Relaxed point defects in CH2ON (P21/c)

Each is one defect in a periodic cell, named by the atoms that it adds and removes. Nearby atoms may have rearranged, and its site needn't be the most stable one. Unless it was free, the lattice is the bulk crystal's, which may come from another functional.

H in place of one N atom (C24H49N23O24, charge -1, atomic moments summing to 0.6 μB), loosely relaxed in r2SCAN+rVV10:
120
Lattice="6.2644 0 -6.2495 0 10.1076 0 9.7439 0 6.8252" pbc="T T T"
H 6.519 5.798 -5.847
N 6.606 2.747 -5.735
C 6.803 1.462 -5.632
H 7.186 3.497 -5.331
O 7.013 5.272 -5.138
C 7.818 0.775 -4.986
H 7.85 9.803 -4.942
H 7.634 5.971 -4.817
N 8.861 1.393 -4.368
O 8.668 7.141 -4.353
O 8.961 2.648 -4.313
H 4.507 8.73 -4.085
O 4.355 0.709 -3.981
C 5.071 6.845 -3.597
N 5.179 8.151 -3.588
H 5.77 3.952 -3.168
H 5.559 1.677 -2.999
H 5.823 6.316 -3.024
H 5.906 8.598 -3.018
H 10.859 1.578 -2.846
H 10.88 3.869 -2.79
N 6.321 2.126 -2.473
C 6.483 3.424 -2.541
N 11.602 2.032 -2.296
C 11.677 3.342 -2.27
H 6.98 1.541 -1.964
H 7.486 5.276 -2.045
H 12.333 1.462 -1.866
C 1.991 4.105 -1.853
C 7.45 4.205 -1.926
O 2.564 7.414 -1.86
O 7.081 9.559 -1.945
H 1.895 5.176 -1.768
N 2.7 8.652 -1.675
C 12.644 4.112 -1.646
H 12.625 5.191 -1.629
O 7.725 7.508 -1.485
N 7.945 8.748 -1.465
O 3.286 2.329 -1.189
N 3.094 3.579 -1.246
N 8.448 3.685 -1.156
H 9.179 0.229 -1.02
O 8.557 2.438 -0.968
N 13.692 3.553 -0.966
O 13.825 2.297 -0.866
C 3.71 9.143 -0.896
C 9.094 9.264 -0.938
H 3.728 0.112 -0.829
H 4.073 6.462 -0.755
O 3.944 4.381 -0.741
O 9.289 4.487 -0.632
H 9.366 6.602 -0.63
O 14.54 4.325 -0.433
C 10.094 8.476 -0.387
N 4.793 7.043 -0.333
N 10.132 7.172 -0.281
C 4.683 8.348 -0.309
H 0.333 8.675 -0.094
H 10.973 8.995 -0.015
H 5.154 3.458 0.24
H 5.581 6.594 0.153
H 10.923 6.718 0.197
H 5.472 8.861 0.23
H 5.223 1.18 0.251
H 10.431 3.546 0.421
H 10.465 1.265 0.468
H 15.556 3.099 0.544
H 15.796 0.841 0.716
C 6.011 1.702 0.785
N 5.917 3.01 0.767
C 11.262 1.785 0.991
N 11.179 3.094 0.964
O 6.851 5.659 1.099
H 6.622 3.593 1.214
O 12.048 5.777 1.26
C 6.973 0.915 1.393
H 11.894 3.676 1.395
H 6.953 9.944 1.355
O 7.493 7.716 1.539
C 12.215 0.994 1.613
N 7.67 6.47 1.647
H 12.179 10.024 1.59
O 12.708 7.834 1.697
N 12.859 6.585 1.83
N 8.03 1.428 2.092
H 3.283 5.312 2.205
N 13.267 1.513 2.313
O 8.157 2.675 2.253
H 8.777 4.883 2.35
C 8.726 5.961 2.343
C 3.358 6.41 2.289
O 3.501 0.654 2.409
O 13.42 2.763 2.437
O 8.892 0.624 2.571
H 13.911 4.993 2.586
C 13.868 6.07 2.578
H 9.021 8.629 2.563
H 3.883 8.856 2.563
C 4.534 6.965 2.831
N 4.661 8.28 2.875
C 9.668 6.755 2.982
N 9.738 8.062 3.007
H 5.353 6.363 3.2
H 5.439 8.734 3.383
H 10.46 6.243 3.52
H 10.474 8.522 3.558
H 10.016 1.566 3.663
H 9.96 3.845 3.867
N 10.759 2.014 4.214
C 10.79 3.321 4.329
O 6.488 9.643 4.399
H 11.486 1.435 4.628
O 11.646 9.481 4.6
O 6.936 7.509 4.76
N 7.255 8.733 4.91
H 8.496 0.076 5.579
C 8.349 9.115 5.583
H 8.414 6.55 5.701
N 9.225 6.906 6.211
C 9.247 8.197 6.2

O in place of one C atom (C23H48N24O25, charge +2), loosely relaxed in r2SCAN+rVV10:
120
Lattice="6.2644 0 -6.2495 0 10.1076 0 9.7439 0 6.8252" pbc="T T T"
C 6.548 1.573 -5.768
N 6.741 2.842 -5.697
O 7.438 0.736 -5.299
H 7.562 3.248 -5.247
H 7.116 9.924 -5.25
H 4.325 4.943 -4.309
H 4.572 8.699 -4.096
O 4.491 0.661 -4.049
O 9.148 2.861 -3.788
C 5.233 6.816 -3.706
N 5.296 8.125 -3.666
O 9.693 0.775 -3.476
N 8.902 1.707 -3.444
H 6.041 6.303 -3.191
H 6.03 8.576 -3.101
H 5.563 1.543 -2.935
H 5.548 3.821 -2.827
H 11.175 1.577 -2.686
H 11.106 3.901 -2.688
N 6.303 1.996 -2.37
C 6.346 3.303 -2.302
N 11.87 2.087 -2.152
C 11.9 3.398 -2.144
H 1.988 5.169 -1.962
O 7.191 9.467 -2.025
H 7 1.409 -1.912
C 2.029 4.09 -1.943
O 2.569 7.387 -1.909
N 2.746 8.629 -1.793
H 12.6 1.557 -1.683
C 7.288 4.097 -1.656
H 7.241 5.177 -1.66
O 7.877 7.4 -1.698
C 12.826 4.199 -1.497
H 12.769 5.276 -1.501
N 8.028 8.642 -1.531
N 3.083 3.576 -1.24
H 3.86 0.106 -1.081
O 3.239 2.33 -1.09
C 3.815 9.134 -1.097
N 8.382 3.584 -0.987
O 8.536 2.339 -0.87
H 4.114 6.452 -0.885
H 9.115 0.115 -0.772
N 13.866 3.667 -0.788
C 9.09 9.145 -0.828
O 14.027 2.416 -0.691
O 3.913 4.391 -0.721
H 9.428 6.477 -0.699
O 9.224 4.395 -0.512
C 4.766 8.336 -0.474
N 4.829 7.028 -0.444
N 10.152 7.041 -0.258
O 14.684 4.458 -0.22
H 0.218 6.629 -0.171
C 10.067 8.347 -0.246
H 5.57 8.848 0.048
H 5.581 6.571 0.091
H 5.126 1.214 0.343
H 5.075 3.493 0.336
H 10.914 6.58 0.258
H 10.869 8.858 0.28
H 10.523 1.212 0.52
H 10.466 3.494 0.526
H 15.386 1.215 0.58
H 15.791 3.474 0.675
C 5.932 1.73 0.859
N 5.839 3.039 0.86
O 1.406 5.705 0.871
C 11.321 1.734 1.041
N 11.231 3.04 1.035
O 6.756 5.665 1.157
H 6.556 3.622 1.29
O 12.113 5.707 1.329
O 2.005 7.787 1.282
C 6.914 0.94 1.438
N 2.21 6.542 1.382
H 6.888 9.968 1.404
H 11.941 3.619 1.48
O 7.411 7.73 1.538
C 12.299 0.942 1.633
H 12.276 9.971 1.597
N 7.588 6.488 1.658
O 12.78 7.771 1.694
N 12.945 6.53 1.825
H 3.422 4.982 1.991
C 3.313 6.052 2.04
N 7.99 1.455 2.12
N 13.358 1.471 2.31
O 8.144 2.697 2.26
H 8.713 4.898 2.346
C 8.67 5.977 2.328
H 3.485 8.687 2.327
O 13.5 2.714 2.471
C 14.024 6.021 2.503
H 8.996 8.656 2.496
O 8.83 0.635 2.607
C 4.243 6.863 2.682
N 4.249 8.17 2.752
C 9.641 6.776 2.922
N 9.717 8.083 2.932
H 5.076 6.365 3.173
H 4.988 8.65 3.288
H 10.448 6.262 3.437
H 10.482 8.542 3.444
H 10.033 1.529 3.654
H 10.029 3.805 3.723
N 10.77 1.983 4.208
C 10.831 3.293 4.249
O 6.243 9.472 4.285
O 11.672 9.453 4.512
H 11.499 1.411 4.631
O 6.868 7.412 4.734
N 7.072 8.652 4.787
H 8.308 0.121 5.271
C 8.2 9.16 5.378
H 8.444 6.477 5.787
C 9.162 8.371 5.988
N 9.191 7.072 6.136
H 10.04 8.889 6.363

O in place of one C atom (C23H48N24O25, charge +1, atomic moments summing to 0.8 μB), loosely relaxed in r2SCAN+rVV10:
120
Lattice="6.2644 0 -6.2495 0 10.1076 0 9.7439 0 6.8252" pbc="T T T"
C 6.544 1.486 -5.73
N 6.723 2.761 -5.673
O 7.426 0.668 -5.215
H 7.537 3.172 -5.217
H 7.134 9.843 -5.196
O 4.469 0.658 -4.058
H 4.563 8.661 -4.096
O 9.196 2.798 -3.886
C 5.232 6.786 -3.718
N 5.301 8.097 -3.681
N 8.97 1.675 -3.469
O 9.706 0.707 -3.39
H 6.042 6.271 -3.21
H 6.03 8.548 -3.114
H 5.512 1.596 -2.913
H 5.528 3.877 -2.817
H 11.217 1.622 -2.678
H 11.18 3.954 -2.684
N 6.267 2.043 -2.372
C 6.337 3.351 -2.317
N 11.909 2.125 -2.14
C 11.959 3.437 -2.133
O 7.196 9.509 -2.055
H 6.965 1.447 -1.929
C 2.003 4.1 -1.92
H 1.966 5.179 -1.938
O 2.57 7.42 -1.894
N 2.758 8.664 -1.791
H 12.622 1.58 -1.663
C 7.307 4.142 -1.715
H 7.258 5.221 -1.712
O 7.873 7.444 -1.699
C 12.892 4.222 -1.482
H 12.858 5.3 -1.49
N 8.025 8.687 -1.534
N 3.049 3.585 -1.209
H 3.878 0.15 -1.108
N 8.403 3.622 -1.074
C 3.823 9.18 -1.106
O 3.183 2.336 -1.048
O 8.568 2.369 -0.98
H 4.106 6.504 -0.877
N 13.91 3.671 -0.764
C 9.069 9.189 -0.812
H 9.085 0.157 -0.74
O 14.046 2.416 -0.661
O 3.889 4.389 -0.692
H 9.422 6.522 -0.7
O 9.255 4.422 -0.591
C 4.77 8.379 -0.485
N 4.833 7.07 -0.446
N 10.145 7.086 -0.26
O 14.744 4.441 -0.189
H 0.236 6.67 -0.186
C 10.048 8.392 -0.236
H 5.579 8.891 0.029
H 5.572 6.61 0.101
H 10.911 6.626 0.249
H 5.066 3.444 0.327
H 10.847 8.903 0.294
H 5.1 1.161 0.379
H 10.5 1.21 0.504
H 10.445 3.49 0.497
H 15.4 1.11 0.6
H 15.784 3.397 0.681
C 5.915 1.682 0.876
N 5.824 2.993 0.857
O 1.389 5.729 0.885
C 11.296 1.733 1.026
N 11.205 3.04 1.02
O 6.723 5.64 1.193
H 6.554 3.579 1.261
O 12.115 5.704 1.301
O 2.023 7.799 1.305
N 2.206 6.546 1.414
H 6.865 9.922 1.435
C 6.897 0.893 1.452
H 11.914 3.625 1.459
C 12.272 0.943 1.617
O 7.408 7.696 1.565
H 12.252 9.971 1.578
N 7.579 6.449 1.682
O 12.782 7.762 1.703
N 12.949 6.515 1.822
N 7.987 1.417 2.096
H 3.349 4.965 2.073
C 3.278 6.038 2.093
O 8.145 2.663 2.219
N 13.331 1.461 2.299
H 8.707 4.856 2.341
C 8.667 5.935 2.329
H 3.507 8.643 2.322
O 13.47 2.706 2.466
H 14.062 4.917 2.502
C 14.017 5.995 2.499
H 9.005 8.603 2.495
O 8.845 0.61 2.577
C 4.23 6.827 2.717
N 4.271 8.136 2.757
C 9.652 6.724 2.902
N 9.737 8.033 2.912
H 5.05 6.319 3.217
H 5.006 8.614 3.295
H 10.47 6.206 3.395
H 10.506 8.491 3.414
H 10.021 1.553 3.629
H 10.02 3.831 3.725
N 10.747 2 4.203
C 10.811 3.309 4.257
O 6.234 9.507 4.315
O 11.682 9.481 4.497
H 11.47 1.417 4.622
O 6.862 7.451 4.779
N 7.076 8.692 4.812
H 8.337 0.157 5.232
C 8.219 9.2 5.365
H 8.437 6.541 5.81
C 9.192 8.414 5.957
N 9.21 7.118 6.124
H 10.09 8.929 6.287

O in place of one H atom (C24H47N24O25, charge +1), relaxed in r2SCAN+rVV10:
120
Lattice="6.2644 0 -6.2495 0 10.1076 0 9.7439 0 6.8252" pbc="T T T"
C 6.735 2.047 -5.709
N 6.681 3.322 -5.692
H 7.4 3.942 -5.265
N 8.881 1.758 -4.243
H 4.269 4.896 -4.231
O 4.506 0.646 -4.127
O 8.924 2.976 -4.055
H 4.607 8.642 -4.141
O 9.653 0.925 -3.771
C 5.228 6.765 -3.692
N 5.32 8.072 -3.692
H 6.03 6.251 -3.171
H 6.089 8.528 -3.185
H 5.59 1.527 -3.015
H 5.601 3.811 -2.921
H 10.947 1.583 -2.597
H 10.909 3.861 -2.604
N 6.359 1.977 -2.494
C 6.407 3.292 -2.409
N 11.7 2.059 -2.103
C 11.736 3.369 -2.1
O 7.264 9.487 -2.119
H 7.037 1.385 -2.013
C 1.943 3.997 -1.86
H 1.95 5.074 -1.945
O 2.549 7.347 -1.866
C 7.345 4.085 -1.778
H 7.292 5.164 -1.769
N 2.742 8.592 -1.78
H 12.44 1.503 -1.68
O 7.906 7.421 -1.704
N 8.082 8.665 -1.583
C 12.686 4.196 -1.521
H 12.626 5.273 -1.546
H 3.897 0.067 -1.139
N 2.972 3.482 -1.125
N 8.41 3.567 -1.071
C 3.829 9.098 -1.122
O 8.583 2.323 -0.972
H 9.183 0.14 -0.853
O 3.024 2.235 -0.862
H 4.087 6.439 -0.883
C 9.142 9.17 -0.885
N 13.755 3.7 -0.844
O 13.943 2.46 -0.697
O 3.862 4.268 -0.691
H 9.435 6.504 -0.689
O 9.217 4.379 -0.535
N 4.834 6.99 -0.467
C 4.786 8.3 -0.514
O 14.59 4.537 -0.349
N 10.167 7.061 -0.257
C 10.097 8.369 -0.275
H 0.255 6.7 -0.107
H 0.181 8.971 -0.149
H 5.611 8.807 -0.022
H 5.582 6.526 0.067
H 10.903 8.879 0.245
H 5.161 1.113 0.319
H 5.094 3.4 0.317
H 10.913 6.598 0.282
H 10.436 1.198 0.621
H 15.682 1.506 0.61
H 10.407 3.477 0.572
H 15.628 3.793 0.609
O 1.628 0.019 0.819
C 5.946 1.638 0.859
N 5.842 2.949 0.857
O 1.505 5.605 0.994
C 1.537 1.183 1.066
C 11.254 1.72 1.11
N 11.17 3.028 1.092
O 6.754 5.604 1.131
H 6.553 3.531 1.298
O 12.084 5.672 1.361
O 2.086 7.674 1.368
H 6.892 9.878 1.424
C 6.908 0.849 1.464
H 11.899 3.615 1.496
N 2.325 6.45 1.498
O 7.424 7.662 1.517
N 7.592 6.417 1.645
H 12.218 9.957 1.64
C 12.246 0.928 1.672
O 12.775 7.73 1.72
N 12.93 6.485 1.86
N 7.961 1.374 2.162
H 3.56 4.936 2.161
C 3.433 6.004 2.155
N 13.341 1.446 2.294
O 8.1 2.621 2.306
H 8.703 4.829 2.339
C 8.658 5.907 2.329
H 3.547 8.656 2.278
O 13.478 2.693 2.47
C 13.995 5.973 2.548
H 8.967 8.58 2.539
O 8.809 0.569 2.665
C 4.352 6.868 2.732
N 4.326 8.18 2.729
C 9.616 6.702 2.938
N 9.691 8.01 2.97
H 5.201 6.423 3.242
H 5.054 8.688 3.253
H 10.424 6.186 3.45
H 10.446 8.465 3.497
H 9.922 1.448 3.72
H 9.966 3.723 3.767
N 10.655 1.896 4.299
C 10.742 3.2 4.32
O 6.262 9.503 4.345
O 11.666 9.409 4.514
H 11.371 1.298 4.713
O 6.955 7.445 4.733
N 7.105 8.692 4.859
C 8.164 9.214 5.544
H 8.192 0.185 5.562
H 8.526 6.542 5.762
N 9.235 7.131 6.192
C 9.135 8.439 6.158

O in place of one H atom (C24H47N24O25, charge -1), loosely relaxed in r2SCAN+rVV10:
120
Lattice="6.2644 0 -6.2495 0 10.1076 0 9.7439 0 6.8252" pbc="T T T"
C 6.762 1.826 -5.526
N 6.716 3.138 -5.542
H 7.476 3.691 -5.142
O 7.61 9.812 -5.01
C 7.717 0.966 -4.935
N 8.818 1.538 -4.274
H 4.33 4.904 -4.294
O 8.967 2.814 -4.178
H 4.623 8.663 -4.142
O 4.346 0.628 -3.946
O 9.692 0.745 -3.753
C 5.259 6.781 -3.729
N 5.339 8.086 -3.708
H 6.075 6.263 -3.233
H 6.117 8.553 -3.229
H 5.625 1.575 -2.975
H 5.641 3.86 -2.917
H 10.823 1.588 -2.751
H 10.838 3.852 -2.66
N 6.381 2.03 -2.454
C 6.443 3.341 -2.403
N 11.596 2.035 -2.212
C 11.663 3.342 -2.169
H 7.099 1.457 -2.019
H 1.962 5.203 -1.955
O 7.158 9.469 -1.958
C 2.008 4.125 -1.948
O 2.578 7.41 -1.938
H 12.327 1.46 -1.798
H 7.323 5.211 -1.753
N 2.724 8.658 -1.789
C 7.378 4.134 -1.748
O 7.906 7.42 -1.677
C 12.626 4.145 -1.578
H 12.566 5.222 -1.582
N 8.041 8.669 -1.526
N 3.091 3.613 -1.292
O 3.254 2.367 -1.164
C 3.773 9.17 -1.086
H 3.795 0.14 -1.042
N 8.424 3.628 -1.049
H 9.176 0.158 -0.889
O 8.605 2.375 -0.935
N 13.716 3.655 -0.917
H 4.12 6.496 -0.908
C 9.137 9.187 -0.89
O 13.889 2.408 -0.793
O 3.948 4.424 -0.812
H 9.47 6.503 -0.673
O 9.251 4.444 -0.5
N 4.837 7.074 -0.479
C 4.737 8.382 -0.484
O 14.558 4.477 -0.43
N 10.193 7.09 -0.261
C 10.112 8.401 -0.306
H 0.319 6.666 -0.095
H 0.23 8.971 -0.056
H 5.53 8.904 0.042
H 5.586 6.624 0.059
H 10.929 8.924 0.183
H 5.084 3.465 0.282
H 10.944 6.644 0.277
H 5.075 1.183 0.387
H 10.433 1.201 0.538
H 10.404 3.483 0.491
H 15.729 3.602 0.738
H 15.689 1.319 0.795
N 5.833 3.01 0.819
C 5.894 1.702 0.874
O 1.52 5.479 0.946
N 11.161 3.025 1.024
C 11.24 1.716 1.052
O 6.762 5.67 1.135
H 6.564 3.584 1.234
O 2.202 7.532 1.2
O 12.092 5.674 1.366
N 2.36 6.311 1.413
C 6.858 0.914 1.485
H 11.884 3.598 1.452
O 7.434 7.727 1.53
H 6.808 9.944 1.489
C 12.198 0.923 1.661
N 7.598 6.479 1.651
O 12.778 7.736 1.724
H 12.153 9.953 1.655
N 12.947 6.488 1.855
N 7.933 1.428 2.148
C 3.428 5.859 2.145
H 3.503 4.784 2.21
O 8.098 2.677 2.266
H 8.716 4.891 2.335
C 8.666 5.968 2.333
H 3.563 8.576 2.273
N 13.262 1.434 2.352
O 13.423 2.683 2.467
C 14.027 5.982 2.514
H 8.975 8.647 2.549
O 8.78 0.621 2.655
C 4.32 6.734 2.735
N 4.315 8.052 2.724
C 9.624 6.763 2.939
N 9.699 8.072 2.974
H 5.147 6.29 3.283
H 5.035 8.545 3.259
H 10.434 6.248 3.447
H 10.455 8.526 3.505
H 9.942 1.57 3.743
H 9.968 3.848 3.792
N 10.699 2.022 4.269
C 10.78 3.331 4.295
O 6.309 9.453 4.379
O 11.632 9.466 4.516
H 11.415 1.443 4.701
O 7.022 7.403 4.771
N 7.162 8.656 4.896
H 8.232 0.157 5.607
C 8.215 9.186 5.585
H 8.594 6.53 5.772
N 9.303 7.114 6.21
C 9.201 8.424 6.203

O in place of one N atom (C24H48N23O25, charge +1), loosely relaxed in r2SCAN+rVV10:
120
Lattice="6.2644 0 -6.2495 0 10.1076 0 9.7439 0 6.8252" pbc="T T T"
C 6.914 1.697 -5.625
N 6.794 3.005 -5.592
O 7.676 5.661 -5.251
H 7.494 3.589 -5.136
H 7.879 9.937 -5.092
C 7.874 0.906 -5.014
N 8.901 1.425 -4.276
O 9.01 2.671 -4.084
H 4.543 8.617 -4.106
O 4.439 0.733 -3.855
O 9.754 0.625 -3.781
C 5.221 6.773 -3.704
N 5.282 8.082 -3.665
H 5.073 1.302 -3.326
H 6.035 6.255 -3.209
H 6.031 8.551 -3.139
H 5.475 3.882 -2.872
H 10.929 1.542 -2.742
H 10.966 3.822 -2.712
O 6.273 2.085 -2.442
C 6.315 3.402 -2.384
N 11.675 1.994 -2.195
C 11.758 3.303 -2.18
O 7.2 9.585 -2.081
H 7.063 1.678 -1.98
C 2.006 4.152 -1.913
H 1.943 5.229 -1.877
O 2.556 7.44 -1.893
H 12.398 1.41 -1.778
C 7.276 4.15 -1.78
N 2.732 8.685 -1.772
O 12.556 9.469 -1.837
H 7.252 5.229 -1.734
O 7.825 7.511 -1.719
C 12.713 4.098 -1.56
H 12.686 5.177 -1.595
N 8.023 8.751 -1.573
N 3.096 3.628 -1.278
O 3.292 2.379 -1.226
O 8.448 2.301 -1.073
N 8.351 3.556 -1.133
C 3.783 9.193 -1.065
H 3.822 0.164 -1.037
H 9.173 0.191 -0.855
N 13.765 3.584 -0.854
H 4.085 6.518 -0.856
C 9.101 9.224 -0.881
O 13.907 2.336 -0.701
O 3.934 4.423 -0.746
H 9.354 6.555 -0.725
O 9.215 4.298 -0.611
N 4.81 7.087 -0.424
C 4.736 8.395 -0.447
O 14.605 4.389 -0.341
N 10.089 7.088 -0.271
C 10.039 8.399 -0.283
H 0.269 8.882 -0.176
H 0.258 6.603 -0.089
H 5.561 6.629 0.109
H 5.538 8.909 0.074
H 10.854 8.889 0.243
H 5.077 3.44 0.326
H 10.836 6.615 0.252
H 5.118 1.15 0.401
H 10.573 1.189 0.505
H 10.449 3.457 0.454
H 15.896 1.18 0.621
H 15.8 3.459 0.678
N 5.85 2.993 0.835
C 5.936 1.683 0.879
C 11.341 1.75 1.027
N 11.229 3.044 0.984
O 6.771 5.661 1.11
H 6.569 3.583 1.25
O 12.079 5.699 1.331
H 11.896 3.689 1.417
O 2.094 7.721 1.36
C 6.927 0.903 1.457
N 2.258 6.477 1.494
O 7.417 7.72 1.533
H 6.889 9.932 1.461
N 7.593 6.476 1.648
C 12.326 0.993 1.685
O 12.748 7.757 1.734
H 12.318 10.019 1.703
N 12.922 6.509 1.844
N 8.02 1.437 2.076
O 8.182 2.687 2.178
H 3.378 4.882 2.171
C 3.329 5.96 2.168
C 8.651 5.958 2.338
N 13.304 1.581 2.363
H 8.69 4.88 2.359
H 3.647 8.636 2.372
O 13.495 2.797 2.493
H 14.053 4.917 2.491
C 13.996 5.992 2.51
H 8.972 8.633 2.535
O 8.895 0.642 2.552
C 4.296 6.754 2.768
N 4.37 8.063 2.799
C 9.613 6.751 2.948
N 9.691 8.06 2.971
H 5.107 6.237 3.273
H 5.122 8.517 3.332
H 10.418 6.235 3.464
H 10.449 8.516 3.494
H 9.98 1.604 3.686
H 9.973 3.891 3.805
N 10.731 2.056 4.224
C 10.79 3.366 4.293
O 11.661 9.5 4.502
H 11.449 1.473 4.651
O 6.96 7.41 4.791
N 7.139 8.654 4.906
H 8.288 0.135 5.541
C 8.228 9.165 5.555
H 8.52 6.492 5.78
N 9.253 7.06 6.199
C 9.193 8.369 6.154

N in place of one C atom (C23H48N25O24, charge +1), loosely relaxed in r2SCAN+rVV10:
120
Lattice="6.2644 0 -6.2495 0 10.1076 0 9.7439 0 6.8252" pbc="T T T"
N 6.754 3.096 -5.671
C 6.772 1.821 -5.538
H 7.459 3.744 -5.294
N 7.691 1.044 -4.907
H 7.53 0.053 -4.717
N 8.825 1.517 -4.271
O 9.004 2.73 -4.231
O 4.5 0.644 -4.079
H 4.54 8.627 -4.12
O 9.567 0.643 -3.827
C 5.177 6.746 -3.714
N 5.263 8.055 -3.692
H 5.984 6.226 -3.205
H 6.025 8.508 -3.174
H 5.508 1.649 -2.875
H 5.551 3.945 -2.81
H 10.943 1.548 -2.643
H 10.978 3.829 -2.624
N 6.27 2.102 -2.357
C 6.366 3.415 -2.324
O 7.287 9.549 -2.283
N 11.712 1.995 -2.16
C 11.793 3.305 -2.135
H 2.02 5.151 -2
H 6.987 1.524 -1.922
C 2.03 4.073 -1.939
H 12.431 1.398 -1.755
O 2.565 7.408 -1.847
O 7.877 7.484 -1.781
C 7.349 4.193 -1.745
H 7.316 5.272 -1.735
N 2.74 8.652 -1.736
N 8.067 8.727 -1.68
C 12.762 4.101 -1.554
H 12.725 5.18 -1.572
N 3.053 3.552 -1.203
H 3.896 0.127 -1.103
N 8.439 3.654 -1.112
C 3.833 9.156 -1.085
O 3.166 2.302 -1.001
O 8.606 2.4 -1.04
H 9.147 0.206 -0.923
N 13.82 3.579 -0.874
H 4.112 6.487 -0.865
C 9.099 9.236 -0.948
O 13.983 2.334 -0.733
O 3.9 4.356 -0.698
H 9.401 6.553 -0.713
O 9.296 4.44 -0.602
C 4.797 8.357 -0.495
O 14.666 4.387 -0.36
N 4.852 7.048 -0.45
N 10.108 7.129 -0.265
C 10.03 8.434 -0.297
H 0.255 8.892 -0.217
H 0.245 6.618 -0.116
H 5.624 8.865 -0.004
H 5.602 6.586 0.083
H 10.82 8.951 0.242
H 5.158 1.179 0.325
H 5.111 3.455 0.323
H 10.855 6.67 0.273
H 10.443 3.456 0.497
H 10.48 1.173 0.565
H 15.719 3.526 0.58
H 15.698 1.248 0.86
C 5.958 1.691 0.855
N 5.865 3.001 0.855
N 11.201 3.008 1.024
O 1.438 5.64 0.966
C 11.291 1.702 1.058
O 6.76 5.654 1.146
H 6.586 3.582 1.281
O 12.043 5.683 1.309
O 2.098 7.702 1.343
C 6.922 0.895 1.441
H 11.92 3.598 1.437
H 6.893 9.924 1.407
N 2.281 6.457 1.471
O 7.432 7.713 1.538
C 12.271 0.915 1.646
H 12.242 9.943 1.627
N 7.602 6.466 1.658
O 12.737 7.733 1.707
N 12.886 6.484 1.828
N 7.995 1.399 2.129
H 3.417 4.879 2.147
C 3.354 5.954 2.143
N 13.352 1.441 2.283
O 8.143 2.645 2.269
H 8.716 4.873 2.34
C 8.671 5.951 2.334
H 3.622 8.573 2.3
O 13.502 2.691 2.422
H 13.978 4.886 2.531
C 13.951 5.964 2.513
H 8.989 8.628 2.547
O 8.842 0.589 2.625
C 4.314 6.751 2.744
N 4.369 8.059 2.757
C 9.629 6.745 2.943
N 9.709 8.052 2.978
H 5.128 6.247 3.258
H 5.11 8.54 3.285
H 10.434 6.227 3.457
H 10.459 8.506 3.511
H 9.992 1.52 3.686
H 10.049 3.794 3.703
N 10.731 1.969 4.245
C 10.829 3.276 4.255
O 6.275 9.462 4.359
O 11.638 9.47 4.598
H 11.441 1.38 4.676
O 6.941 7.417 4.769
N 7.123 8.661 4.875
H 8.265 0.137 5.51
C 8.208 9.167 5.533
H 8.501 6.496 5.774
C 9.169 8.377 6.133
N 9.231 7.069 6.188

N in place of one C atom (C23H48N25O24, charge -1), loosely relaxed in r2SCAN+rVV10:
120
Lattice="6.2644 0 -6.2495 0 10.1076 0 9.7439 0 6.8252" pbc="T T T"
H 6.046 1.063 -5.899
N 6.759 2.986 -5.609
C 6.854 1.677 -5.524
O 7.628 5.745 -5.283
H 7.485 3.592 -5.235
N 7.873 0.99 -4.986
H 7.868 10.08 -4.952
O 9.058 2.749 -4.14
H 4.533 8.629 -4.083
O 4.374 0.596 -4.029
C 5.175 6.74 -3.698
N 5.26 8.05 -3.667
H 5.988 6.216 -3.206
H 6.023 8.502 -3.149
H 5.526 1.589 -2.96
H 5.546 3.882 -2.88
H 10.912 1.581 -2.811
H 10.925 3.864 -2.694
N 6.293 2.043 -2.451
C 6.368 3.355 -2.408
N 11.636 2.024 -2.236
C 11.72 3.334 -2.18
O 7.239 9.501 -2.183
H 7.026 1.47 -2.04
C 2.047 4.117 -1.876
H 2.014 5.196 -1.905
H 12.345 1.436 -1.804
C 7.358 4.129 -1.829
H 7.333 5.208 -1.846
O 2.554 7.427 -1.845
O 7.86 7.435 -1.717
N 2.718 8.677 -1.702
N 8.051 8.685 -1.623
C 12.673 4.111 -1.542
H 12.633 5.19 -1.539
N 3.14 3.611 -1.242
H 3.852 0.161 -1.057
O 3.282 2.358 -1.059
N 8.42 3.61 -1.149
C 3.808 9.19 -1.064
O 8.547 2.363 -0.961
H 9.176 0.164 -0.948
N 13.728 3.588 -0.854
C 9.114 9.194 -0.938
O 4.034 4.427 -0.811
H 4.139 6.506 -0.849
O 13.882 2.334 -0.733
O 9.283 4.419 -0.66
H 9.412 6.51 -0.692
C 4.787 8.403 -0.483
N 4.865 7.091 -0.442
O 14.57 4.388 -0.319
N 10.131 7.09 -0.265
C 10.065 8.401 -0.317
H 0.217 8.893 -0.182
H 0.204 6.618 -0.091
H 5.609 8.926 -0.003
H 5.622 6.641 0.086
H 5.163 3.473 0.249
H 10.876 8.918 0.186
H 5.181 1.187 0.316
H 10.879 6.637 0.276
H 10.387 3.457 0.477
H 10.389 1.176 0.57
H 15.719 3.4 0.692
C 5.979 1.706 0.835
N 5.902 3.015 0.801
N 11.129 3.006 1.026
C 11.204 1.695 1.067
H 6.616 3.588 1.243
O 6.77 5.677 1.169
O 2.052 7.813 1.347
H 11.852 3.583 1.448
O 12.026 5.675 1.353
C 6.931 0.916 1.46
N 2.221 6.555 1.464
O 7.458 7.736 1.548
H 6.883 9.946 1.454
H 12.128 9.934 1.648
C 12.17 0.904 1.663
N 7.614 6.485 1.682
O 12.727 7.732 1.725
N 2.763 1.513 1.773
N 12.879 6.479 1.861
H 3.336 4.957 2.114
C 3.3 6.036 2.113
O 3.596 0.624 2.213
N 7.979 1.425 2.165
N 13.252 1.41 2.321
O 8.138 2.675 2.304
H 3.682 8.708 2.299
H 8.722 4.892 2.372
C 8.68 5.97 2.363
O 13.411 2.659 2.465
H 13.98 4.879 2.544
C 13.943 5.957 2.535
H 9 8.649 2.587
O 8.812 0.614 2.695
C 4.283 6.807 2.711
N 4.384 8.116 2.735
C 9.64 6.76 2.973
N 9.721 8.07 3.01
H 5.083 6.274 3.214
H 5.137 8.559 3.275
H 10.446 6.238 3.481
H 10.463 8.522 3.559
H 9.965 1.576 3.809
H 9.974 3.862 3.913
N 10.718 2.022 4.343
C 10.799 3.336 4.385
O 6.261 9.502 4.381
H 11.453 1.438 4.733
O 11.588 9.491 4.659
O 6.931 7.433 4.758
N 7.101 8.684 4.89
H 8.235 0.158 5.562
C 8.175 9.188 5.562
H 8.463 6.505 5.786
N 9.197 7.074 6.199
C 9.133 8.386 6.157
